Relaxed structures from a DFT study of Ta(NMe2)5 adsorbed on amorphous Al2O3 with 7.2 OH per nm²

They can include metastable forms and reference structures, such as a clean host or a free molecule. Learned potentials proposed many of the starting structures, and made any amorphous part.

A slab (Al72C10H58N5O122Ta), relaxed in r2SCAN+rVV10 with the first 104 atoms held:
268
Lattice="14.9465 0 0 -0.4733 14.8365 0 0 0 36" pbc="T T F"
H 10.179 3.767 5
H 2.469 11.185 5
H 1.038 0.044 5.199
H 8.275 7.462 5.199
H 3.041 3.541 5.731
H 10.277 10.959 5.731
O 0.355 0.411 5.761
O 10.582 3.503 5.829
O 7.592 7.829 5.761
O 2.872 10.921 5.829
H 12.92 3.476 6.071
H 5.21 10.895 6.071
O 3.419 3.941 6.52
O 10.655 11.36 6.52
H 5.532 0.909 6.611
H 12.769 8.327 6.611
O 12.959 4.206 6.703
H 6.51 6.627 6.696
O 5.249 11.624 6.703
H 13.746 14.045 6.696
O 0.907 3.279 6.923
O 9.609 5.759 6.856
O 8.144 10.697 6.923
O 1.899 13.177 6.856
O 2.869 1.349 7.008
O 5.553 1.782 7.013
O 10.105 8.767 7.008
O 12.79 9.2 7.013
O 9.796 0.95 7.106
Al 0.861 1.464 7.097
Al 9.611 2.621 7.104
O 7.967 3.343 7.13
Al 11.228 4.802 7.081
O 2.086 8.368 7.106
Al 8.097 8.883 7.097
Al 1.901 10.039 7.104
O 0.257 10.761 7.13
Al 3.518 12.22 7.081
O 6.423 5.827 7.281
O 13.659 13.245 7.281
Al 8.091 5.105 7.485
Al 0.382 12.523 7.485
Al 4.02 2.601 7.626
O 11.853 6.381 7.639
Al 11.257 10.019 7.626
O 4.143 13.8 7.639
O 14.057 1.818 7.656
O 6.348 9.236 7.656
Al 2.06 4.405 7.78
Al 10.14 7.227 7.85
Al 9.296 11.824 7.78
Al 2.43 14.646 7.85
Al 14.329 3.701 7.858
Al 6.62 11.12 7.858
O 3.364 5.818 8.201
O 10.601 13.236 8.201
Al 6.812 2.434 8.336
O 10.482 3.667 8.326
Al 14.049 9.853 8.336
O 2.772 11.086 8.326
Al 10.332 0.011 8.432
O 1.192 0.202 8.424
Al 2.622 7.429 8.432
O 8.428 7.62 8.424
O 5.396 3.583 8.509
O 0.506 5.039 8.528
Al 5.085 5.312 8.5
O 12.633 11.001 8.509
O 7.743 12.458 8.528
Al 12.322 12.73 8.5
O 2.82 3.28 8.972
O 10.057 10.698 8.972
Al 12.64 7.015 9.114
Al 4.93 14.433 9.114
O 6.635 0.832 9.174
Al 13.199 1.683 9.16
O 8.344 5.219 9.245
O 13.872 8.251 9.174
Al 5.489 9.102 9.16
O 0.634 12.637 9.245
O 11.574 0.961 9.329
O 3.864 8.38 9.329
O 13.266 3.426 9.36
O 5.556 10.844 9.36
O 3.74 0.205 9.503
O 10.977 7.623 9.503
O 8.234 2.634 9.619
O 0.524 10.053 9.619
Al 7.493 6.851 9.739
O 1.411 7.275 9.674
Al -0.216 14.27 9.739
O 8.648 14.694 9.674
Al 9.451 3.925 9.782
Al 1.741 11.344 9.782
O 5.783 6.028 9.955
O 13.02 13.446 9.955
O 13.334 5.786 10.122
O 5.624 13.205 10.122
Al 0.323 5.853 10.183
Al 7.559 13.271 10.183
O 14.385 0.993 10.252
O 6.675 8.411 10.252
Al 7.978 1.094 10.604
Al 0.268 8.512 10.604
Al 2.653 3.545 10.646
Al 9.904 10.968 10.641
Al 12.525 4.326 10.691
Al 4.802 11.751 10.699
O 10.753 4.466 10.889
O 2.999 11.88 10.951
Al 2.935 0.402 11.088
Al 11.047 0.924 11.082
Al 10.179 7.821 11.082
Al 3.333 8.327 11.084
O 1.118 4.373 11.195
O 8.586 7.021 11.236
O 8.359 11.773 11.197
O 0.905 14.345 11.212
O 3.983 4.337 11.519
O 11.242 11.761 11.494
O 9.542 1.693 11.573
O 2.814 2.088 11.577
O 0.138 6.92 11.616
O 1.84 9.124 11.559
O 10.119 9.512 11.571
O 7.384 14.332 11.623
O 12.362 2.047 11.654
Al 5.176 5.748 11.7
O 4.647 9.434 11.684
Al 12.42 13.17 11.684
O 6.623 1.685 11.777
O 13.862 9.1 11.776
Al 13.951 1.241 11.898
Al 6.249 8.649 11.89
O 3.711 6.91 12.075
O 10.963 14.342 12.062
O 11.37 7.134 12.169
O 3.658 14.582 12.182
O 13.874 12.186 12.326
O 6.56 4.757 12.401
O 12.702 4.55 12.51
O 4.994 11.937 12.511
O 13.467 14.487 12.537
O 6.235 7.074 12.552
Al 10.844 4.939 12.749
Al 7.823 6.294 12.746
Al 0.107 13.708 12.715
Al 5.413 0.763 12.786
Al 12.625 8.194 12.781
Al 13.873 10.524 12.829
Al 3.133 12.292 12.807
Al 6.617 3.089 12.857
Al 0.67 3.847 12.877
O 9.079 5.05 12.889
Al 7.914 11.235 12.88
O 14.476 2.514 12.96
O 6.769 9.902 12.97
Al 10.901 10.832 13.028
Al 3.66 3.429 13.059
Al 9.492 2.051 13.317
H 8.702 4.212 13.281
Al 0.297 6.88 13.32
Al 1.762 9.484 13.299
O 1.404 12.587 13.343
Al 7.58 14.283 13.328
Al 12.535 2.807 13.436
O 5.036 2.424 13.517
O 10.787 3.202 13.494
O 12.294 9.866 13.503
Al 4.833 10.18 13.463
O 3.082 10.597 13.534
H 0.977 11.674 13.655
O 8.058 2.891 13.823
O 2.041 3.117 13.791
O 0.093 5.207 13.814
O 0.362 10.363 13.792
O 9.286 10.481 13.751
O 7.348 12.604 13.809
O 1.326 0.042 13.932
O 9.502 0.322 13.885
Al 3.433 6.964 13.935
O 13.584 7.207 13.924
O 1.734 7.767 13.856
O 11.151 12.481 13.901
Al 10.744 14.392 13.934
O 5.915 14.616 13.919
O 3.91 5.079 13.951
Al 13.131 5.429 14.104
O 8.575 7.258 14.138
Al 5.458 12.833 14.097
O 12.288 1.115 14.164
O 4.532 8.486 14.218
O 11.334 5.715 14.364
O 3.686 13.16 14.352
Al 8.821 8.971 14.618
Al 1.528 1.635 14.659
O 13.107 3.784 14.937
H 3.846 5.014 14.921
O 5.41 11.178 14.942
H 11.197 12.43 14.873
Al 2.157 13.929 14.866
H 12.649 0.992 15.051
H 8.578 4.208 15.102
Al 9.941 6.427 15.239
O 10.393 8.319 15.223
H 4.657 8.47 15.176
H 13.914 3.393 15.332
H 6.238 10.809 15.314
O 3.034 0.876 15.366
O 8.928 4.922 15.665
O 3.323 6.686 15.706
O 10.881 14.066 15.685
O 0.332 2.181 15.796
H 6.438 5.614 15.77
H 11.041 8.749 15.781
O 7.691 9.62 15.771
H 10.763 3.367 15.897
H 6.492 7.367 15.868
H 3.654 1.181 16.028
H 6.483 2.043 16.079
H 2.565 7.072 16.144
H 10.242 1.732 16.324
O 1.466 13.279 16.295
H 10.406 14.601 16.32
C 6.311 6.455 16.456
H 7.374 9.065 16.485
H 1.582 12.358 16.522
H 0.162 1.644 16.572
H 8.127 1.912 16.703
C 10.67 2.672 16.725
H 5.007 3.728 16.822
H 5.265 6.476 16.774
H 11.813 4.904 16.894
H 12.38 6.587 16.938
C 7.105 2.157 16.979
H 11.685 2.423 17.076
N 10.279 6.344 17.203
C 11.664 5.867 17.373
N 7.005 3.512 17.506
N 7.222 6.35 17.584
H 6.753 1.423 17.719
Ta 8.559 4.798 17.73
H 9.238 8.111 17.738
N 9.855 3.198 17.791
C 5.601 3.783 17.751
H 11.002 8.263 17.793
C 10.158 7.583 17.98
H 5.449 4.768 18.186
H 6.899 8.377 18.158
H 5.186 3.033 18.439
H 11.928 5.773 18.431
H 9.489 1.256 18.538
C 6.888 7.353 18.57
C 9.845 2.24 18.881
H 5.868 7.206 18.962
H 10.16 7.378 19.056
H 10.857 2.084 19.284
H 7.588 7.332 19.403
H 9.192 2.566 19.689
N 8.728 5.021 19.717
H 10.819 4.976 19.842
H 6.648 4.931 20.038
C 9.95 5.094 20.486
C 7.58 4.945 20.602
H 10.038 6.047 21.027
H 7.622 4.032 21.213
H 9.983 4.295 21.24
H 7.547 5.799 21.293

A slab (Al72C10H58N5O122Ta), relaxed in r2SCAN+rVV10 with the first 104 atoms held:
268
Lattice="14.9465 0 0 -0.4733 14.8365 0 0 0 36" pbc="T T F"
H 10.179 3.767 5
H 2.469 11.185 5
H 1.038 0.044 5.199
H 8.275 7.462 5.199
H 3.041 3.541 5.731
H 10.277 10.959 5.731
O 0.355 0.411 5.761
O 10.582 3.503 5.829
O 7.592 7.829 5.761
O 2.872 10.921 5.829
H 12.92 3.476 6.071
H 5.21 10.895 6.071
O 3.419 3.941 6.52
O 10.655 11.36 6.52
H 5.532 0.909 6.611
H 12.769 8.327 6.611
O 12.959 4.206 6.703
H 6.51 6.627 6.696
O 5.249 11.624 6.703
H 13.746 14.045 6.696
O 0.907 3.279 6.923
O 9.609 5.759 6.856
O 8.144 10.697 6.923
O 1.899 13.177 6.856
O 2.869 1.349 7.008
O 5.553 1.782 7.013
O 10.105 8.767 7.008
O 12.79 9.2 7.013
O 9.796 0.95 7.106
Al 0.861 1.464 7.097
Al 9.611 2.621 7.104
O 7.967 3.343 7.13
Al 11.228 4.802 7.081
O 2.086 8.368 7.106
Al 8.097 8.883 7.097
Al 1.901 10.039 7.104
O 0.257 10.761 7.13
Al 3.518 12.22 7.081
O 6.423 5.827 7.281
O 13.659 13.245 7.281
Al 8.091 5.105 7.485
Al 0.382 12.523 7.485
Al 4.02 2.601 7.626
O 11.853 6.381 7.639
Al 11.257 10.019 7.626
O 4.143 13.8 7.639
O 14.057 1.818 7.656
O 6.348 9.236 7.656
Al 2.06 4.405 7.78
Al 10.14 7.227 7.85
Al 9.296 11.824 7.78
Al 2.43 14.646 7.85
Al 14.329 3.701 7.858
Al 6.62 11.12 7.858
O 3.364 5.818 8.201
O 10.601 13.236 8.201
Al 6.812 2.434 8.336
O 10.482 3.667 8.326
Al 14.049 9.853 8.336
O 2.772 11.086 8.326
Al 10.332 0.011 8.432
O 1.192 0.202 8.424
Al 2.622 7.429 8.432
O 8.428 7.62 8.424
O 5.396 3.583 8.509
O 0.506 5.039 8.528
Al 5.085 5.312 8.5
O 12.633 11.001 8.509
O 7.743 12.458 8.528
Al 12.322 12.73 8.5
O 2.82 3.28 8.972
O 10.057 10.698 8.972
Al 12.64 7.015 9.114
Al 4.93 14.433 9.114
O 6.635 0.832 9.174
Al 13.199 1.683 9.16
O 8.344 5.219 9.245
O 13.872 8.251 9.174
Al 5.489 9.102 9.16
O 0.634 12.637 9.245
O 11.574 0.961 9.329
O 3.864 8.38 9.329
O 13.266 3.426 9.36
O 5.556 10.844 9.36
O 3.74 0.205 9.503
O 10.977 7.623 9.503
O 8.234 2.634 9.619
O 0.524 10.053 9.619
Al 7.493 6.851 9.739
O 1.411 7.275 9.674
Al -0.216 14.27 9.739
O 8.648 14.694 9.674
Al 9.451 3.925 9.782
Al 1.741 11.344 9.782
O 5.783 6.028 9.955
O 13.02 13.446 9.955
O 13.334 5.786 10.122
O 5.624 13.205 10.122
Al 0.323 5.853 10.183
Al 7.559 13.271 10.183
O 14.385 0.993 10.252
O 6.675 8.411 10.252
Al 7.978 1.094 10.604
Al 0.268 8.512 10.604
Al 2.653 3.545 10.646
Al 9.903 10.968 10.641
Al 12.525 4.326 10.691
Al 4.802 11.751 10.699
O 10.754 4.466 10.888
O 2.999 11.88 10.951
Al 2.935 0.402 11.088
Al 11.047 0.924 11.082
Al 10.18 7.821 11.082
Al 3.333 8.326 11.084
O 1.118 4.373 11.196
O 8.586 7.021 11.236
O 8.359 11.772 11.197
O 0.905 14.345 11.212
O 3.983 4.338 11.518
O 11.241 11.762 11.494
O 9.542 1.693 11.574
O 2.814 2.089 11.577
O 0.138 6.92 11.616
O 1.84 9.124 11.559
O 10.12 9.511 11.57
O 7.384 14.332 11.623
O 12.362 2.048 11.653
Al 5.176 5.748 11.7
O 4.647 9.434 11.684
Al 12.42 13.17 11.684
O 6.623 1.685 11.777
O 13.862 9.099 11.776
Al 13.951 1.241 11.898
Al 6.25 8.648 11.89
O 3.71 6.91 12.076
O 10.963 14.342 12.062
O 11.37 7.133 12.169
O 3.658 14.583 12.181
O 13.874 12.186 12.326
O 6.559 4.757 12.401
O 12.702 4.55 12.51
O 4.994 11.936 12.511
O 13.466 14.487 12.536
O 6.235 7.073 12.553
Al 10.845 4.94 12.748
Al 7.824 6.294 12.745
Al 0.107 13.707 12.715
Al 5.413 0.762 12.786
Al 12.625 8.193 12.781
Al 13.873 10.524 12.829
Al 3.133 12.291 12.807
Al 6.617 3.089 12.856
Al 0.669 3.847 12.878
O 9.079 5.049 12.885
Al 7.914 11.234 12.88
O 14.476 2.514 12.96
O 6.769 9.902 12.971
Al 10.902 10.832 13.027
Al 3.658 3.427 13.058
Al 9.492 2.051 13.317
H 8.703 4.211 13.277
Al 0.297 6.879 13.32
Al 1.762 9.484 13.3
O 1.404 12.586 13.342
Al 7.581 14.282 13.329
Al 12.535 2.808 13.435
O 5.035 2.424 13.516
O 10.786 3.202 13.493
O 12.294 9.865 13.503
Al 4.832 10.179 13.463
O 3.082 10.597 13.534
H 0.977 11.673 13.655
O 8.058 2.892 13.822
O 2.04 3.116 13.791
O 0.092 5.207 13.815
O 0.362 10.363 13.792
O 9.287 10.48 13.75
O 7.348 12.603 13.809
O 1.325 0.04 13.932
O 9.502 0.323 13.886
Al 3.432 6.964 13.936
O 13.583 7.207 13.924
O 1.733 7.766 13.856
O 11.151 12.481 13.901
Al 10.745 14.392 13.933
O 5.916 14.616 13.919
O 3.908 5.078 13.951
Al 13.13 5.429 14.105
O 8.578 7.258 14.137
Al 5.458 12.832 14.096
O 12.289 1.115 14.162
O 4.531 8.485 14.219
O 11.333 5.715 14.363
O 3.686 13.16 14.351
Al 8.823 8.971 14.62
Al 1.526 1.633 14.658
O 13.105 3.784 14.937
H 3.846 5.014 14.921
O 5.41 11.178 14.942
H 11.199 12.429 14.873
Al 2.157 13.928 14.865
H 12.664 0.988 15.043
H 8.576 4.206 15.096
Al 9.94 6.425 15.24
O 10.391 8.317 15.231
H 4.657 8.469 15.177
H 13.911 3.391 15.332
H 6.238 10.809 15.314
O 3.032 0.876 15.366
O 8.924 4.92 15.66
H 6.444 5.64 15.749
O 3.321 6.684 15.706
O 10.884 14.065 15.684
O 0.326 2.178 15.792
H 11.037 8.745 15.794
O 7.694 9.625 15.771
H 10.737 3.346 15.894
H 6.51 7.39 15.855
H 3.653 1.182 16.027
H 6.46 2.048 16.072
H 2.56 7.063 16.145
H 10.201 1.717 16.325
O 1.467 13.275 16.294
H 10.429 14.615 16.322
C 6.319 6.478 16.438
H 7.386 9.077 16.494
H 1.587 12.355 16.521
H 0.159 1.642 16.569
H 8.097 1.908 16.71
C 10.639 2.653 16.723
H 5.27 6.504 16.75
H 4.995 3.749 16.785
H 11.799 4.876 16.876
H 12.385 6.551 16.947
C 7.076 2.164 16.976
H 11.653 2.396 17.073
N 10.28 6.329 17.204
C 11.66 5.833 17.37
N 6.982 3.523 17.493
N 7.221 6.362 17.571
H 6.712 1.437 17.717
C 5.577 3.807 17.72
Ta 8.544 4.797 17.724
N 9.83 3.19 17.79
H 9.26 8.103 17.753
H 11.027 8.239 17.796
C 10.177 7.566 17.986
H 5.427 4.795 18.148
H 6.896 8.386 18.153
H 5.148 3.064 18.408
H 11.922 5.719 18.427
H 9.453 1.254 18.548
C 6.886 7.36 18.561
C 9.818 2.237 18.886
H 5.866 7.212 18.951
H 10.186 7.358 19.061
H 10.83 2.077 19.287
H 7.585 7.337 19.394
H 9.169 2.572 19.693
N 8.7 5.019 19.712
H 10.791 4.993 19.858
H 6.617 4.923 20.011
C 9.914 5.098 20.494
C 7.543 4.941 20.584
H 9.987 6.049 21.041
H 7.582 4.029 21.198
H 9.947 4.295 21.243
H 7.5 5.796 21.274

A slab (Al72C10H58N5O122Ta), relaxed in r2SCAN+rVV10 with the first 104 atoms held:
268
Lattice="14.9465 0 0 -0.4733 14.8365 0 0 0 36" pbc="T T F"
H 10.179 3.767 5
H 2.469 11.185 5
H 1.038 0.044 5.199
H 8.275 7.462 5.199
H 3.041 3.541 5.731
H 10.277 10.959 5.731
O 0.355 0.411 5.761
O 10.582 3.503 5.829
O 7.592 7.829 5.761
O 2.872 10.921 5.829
H 12.92 3.476 6.071
H 5.21 10.895 6.071
O 3.419 3.941 6.52
O 10.655 11.36 6.52
H 5.532 0.909 6.611
H 12.769 8.327 6.611
O 12.959 4.206 6.703
H 6.51 6.627 6.696
O 5.249 11.624 6.703
H 13.746 14.045 6.696
O 0.907 3.279 6.923
O 9.609 5.759 6.856
O 8.144 10.697 6.923
O 1.899 13.177 6.856
O 2.869 1.349 7.008
O 5.553 1.782 7.013
O 10.105 8.767 7.008
O 12.79 9.2 7.013
O 9.796 0.95 7.106
Al 0.861 1.464 7.097
Al 9.611 2.621 7.104
O 7.967 3.343 7.13
Al 11.228 4.802 7.081
O 2.086 8.368 7.106
Al 8.097 8.883 7.097
Al 1.901 10.039 7.104
O 0.257 10.761 7.13
Al 3.518 12.22 7.081
O 6.423 5.827 7.281
O 13.659 13.245 7.281
Al 8.091 5.105 7.485
Al 0.382 12.523 7.485
Al 4.02 2.601 7.626
O 11.853 6.381 7.639
Al 11.257 10.019 7.626
O 4.143 13.8 7.639
O 14.057 1.818 7.656
O 6.348 9.236 7.656
Al 2.06 4.405 7.78
Al 10.14 7.227 7.85
Al 9.296 11.824 7.78
Al 2.43 14.646 7.85
Al 14.329 3.701 7.858
Al 6.62 11.12 7.858
O 3.364 5.818 8.201
O 10.601 13.236 8.201
Al 6.812 2.434 8.336
O 10.482 3.667 8.326
Al 14.049 9.853 8.336
O 2.772 11.086 8.326
Al 10.332 0.011 8.432
O 1.192 0.202 8.424
Al 2.622 7.429 8.432
O 8.428 7.62 8.424
O 5.396 3.583 8.509
O 0.506 5.039 8.528
Al 5.085 5.312 8.5
O 12.633 11.001 8.509
O 7.743 12.458 8.528
Al 12.322 12.73 8.5
O 2.82 3.28 8.972
O 10.057 10.698 8.972
Al 12.64 7.015 9.114
Al 4.93 14.433 9.114
O 6.635 0.832 9.174
Al 13.199 1.683 9.16
O 8.344 5.219 9.245
O 13.872 8.251 9.174
Al 5.489 9.102 9.16
O 0.634 12.637 9.245
O 11.574 0.961 9.329
O 3.864 8.38 9.329
O 13.266 3.426 9.36
O 5.556 10.844 9.36
O 3.74 0.205 9.503
O 10.977 7.623 9.503
O 8.234 2.634 9.619
O 0.524 10.053 9.619
Al 7.493 6.851 9.739
O 1.411 7.275 9.674
Al -0.216 14.27 9.739
O 8.648 14.694 9.674
Al 9.451 3.925 9.782
Al 1.741 11.344 9.782
O 5.783 6.028 9.955
O 13.02 13.446 9.955
O 13.334 5.786 10.122
O 5.624 13.205 10.122
Al 0.323 5.853 10.183
Al 7.559 13.271 10.183
O 14.385 0.993 10.252
O 6.675 8.411 10.252
Al 7.978 1.094 10.604
Al 0.268 8.512 10.604
Al 2.666 3.558 10.642
Al 9.896 10.969 10.644
Al 12.512 4.327 10.7
Al 4.802 11.747 10.703
O 10.706 4.469 10.951
O 3.001 11.88 10.95
Al 2.939 0.413 11.089
Al 11.052 0.915 11.079
Al 10.174 7.827 11.086
Al 3.342 8.343 11.085
O 1.13 4.375 11.199
O 8.615 6.934 11.221
O 8.359 11.794 11.192
O 0.91 14.356 11.204
O 4.008 4.34 11.505
O 11.236 11.756 11.505
O 9.556 1.701 11.557
O 2.827 2.105 11.579
O 0.147 6.92 11.621
O 1.84 9.117 11.572
O 10.049 9.513 11.576
O 7.383 14.339 11.62
O 12.359 2.043 11.659
Al 5.184 5.754 11.685
O 4.654 9.468 11.666
Al 12.427 13.166 11.689
O 6.633 1.694 11.762
O 13.867 9.111 11.765
Al 13.953 1.24 11.897
Al 6.246 8.663 11.898
O 3.729 6.925 12.065
O 10.967 14.337 12.064
O 11.371 7.186 12.184
O 3.669 14.604 12.176
O 6.639 4.777 12.334
O 13.875 12.183 12.326
O 12.703 4.538 12.508
O 6.231 7.074 12.536
O 4.99 11.956 12.518
O 13.476 14.486 12.534
Al 7.815 6.292 12.723
Al 0.12 13.714 12.709
Al 5.419 0.788 12.778
Al 6.641 3.111 12.82
Al 10.843 4.879 12.806
Al 12.658 8.2 12.781
Al 13.883 10.524 12.833
Al 3.127 12.297 12.809
Al 0.688 3.831 12.88
Al 7.916 11.267 12.873
O 14.472 2.519 12.951
Al 3.658 3.417 13.045
O 6.779 9.928 12.97
Al 10.909 10.855 13.051
Al 9.495 2.059 13.295
O 9.115 5.173 13.349
Al 0.345 6.875 13.325
Al 1.775 9.476 13.316
O 1.395 12.567 13.3
Al 7.573 14.299 13.324
O 5.059 2.452 13.489
Al 12.558 2.796 13.453
O 10.8 3.186 13.529
O 12.294 9.866 13.501
Al 4.845 10.218 13.464
O 3.087 10.6 13.538
H 0.981 11.675 13.633
H 8.698 4.255 13.652
O 8.087 2.933 13.765
O 2.048 3.096 13.801
O 0.116 5.2 13.809
O 0.359 10.328 13.805
O 9.29 10.545 13.785
O 7.343 12.626 13.811
O 1.366 0.046 13.904
O 9.5 0.338 13.865
O 3.893 5.079 13.913
Al 3.503 6.98 13.936
O 13.629 7.215 13.916
O 1.792 7.749 13.885
O 11.195 12.503 13.918
Al 10.74 14.402 13.933
O 5.912 14.641 13.913
O 8.545 7.451 13.968
Al 13.173 5.433 14.091
Al 5.448 12.866 14.104
O 12.306 1.101 14.171
O 4.596 8.521 14.178
O 11.4 5.758 14.343
O 3.67 13.181 14.35
Al 1.546 1.618 14.69
Al 8.765 9.067 14.653
O 13.11 3.793 14.941
H 3.885 5.014 14.886
Al 9.886 6.53 14.867
H 11.226 12.454 14.89
Al 2.164 13.963 14.901
O 5.4 11.218 14.951
H 12.637 0.99 15.071
H 4.92 8.403 15.08
H 13.91 3.388 15.339
O 10.286 8.319 15.336
H 6.208 10.836 15.353
O 2.99 0.863 15.489
O 0.263 2.142 15.749
O 3.604 6.68 15.706
O 10.805 14.105 15.696
H 6.736 2.887 15.826
H 5.733 4.35 15.767
O 7.587 9.623 15.803
H 10.93 8.64 15.967
H 8.186 0.003 16.06
H 7.421 4.476 16.244
O 1.388 13.206 16.237
H 3.445 1.166 16.327
C 6.534 3.835 16.321
O 9.285 5.843 16.329
H 3.024 7.171 16.286
H 10.198 14.578 16.266
H 8.966 2.171 16.424
H 1.442 12.26 16.359
H 0.119 1.653 16.561
H 3.932 3.619 16.577
H 9.674 5.013 16.608
H 7.422 9.099 16.587
H 2.275 3.095 16.925
H 6.485 14.092 17.098
C 7.363 14.735 17.096
C 3.275 3.236 17.355
H 3.381 14.213 17.426
C 8.715 2.044 17.489
H 4.661 12.996 17.553
N 7.542 1.201 17.665
N 6.154 3.623 17.704
H 8.166 14.227 17.651
H 5.101 5.461 17.767
N 3.792 1.977 17.904
H 8.56 3.033 17.917
H 9.587 1.586 17.979
H 1.898 1.014 18.064
H 3.175 4.013 18.124
C 4.056 13.724 18.119
C 5.866 4.907 18.328
H 6.772 5.529 18.336
Ta 5.8 1.81 18.52
C 2.718 1.376 18.701
H 3.435 13.134 18.81
N 4.882 14.674 18.826
H 3.078 0.531 19.282
H 6.341 13.197 19.277
H 2.292 2.115 19.395
H 5.52 4.774 19.354
C 5.729 13.963 19.774
H 7.859 3.41 20.051
H 6.405 14.645 20.293
N 6.067 2.371 20.389
H 5.115 13.448 20.527
C 7.226 3.091 20.878
H 4.327 1.411 21.076
H 6.923 3.985 21.439
C 5.171 1.982 21.463
H 7.825 2.463 21.551
H 4.781 2.865 21.985
H 5.692 1.359 22.203
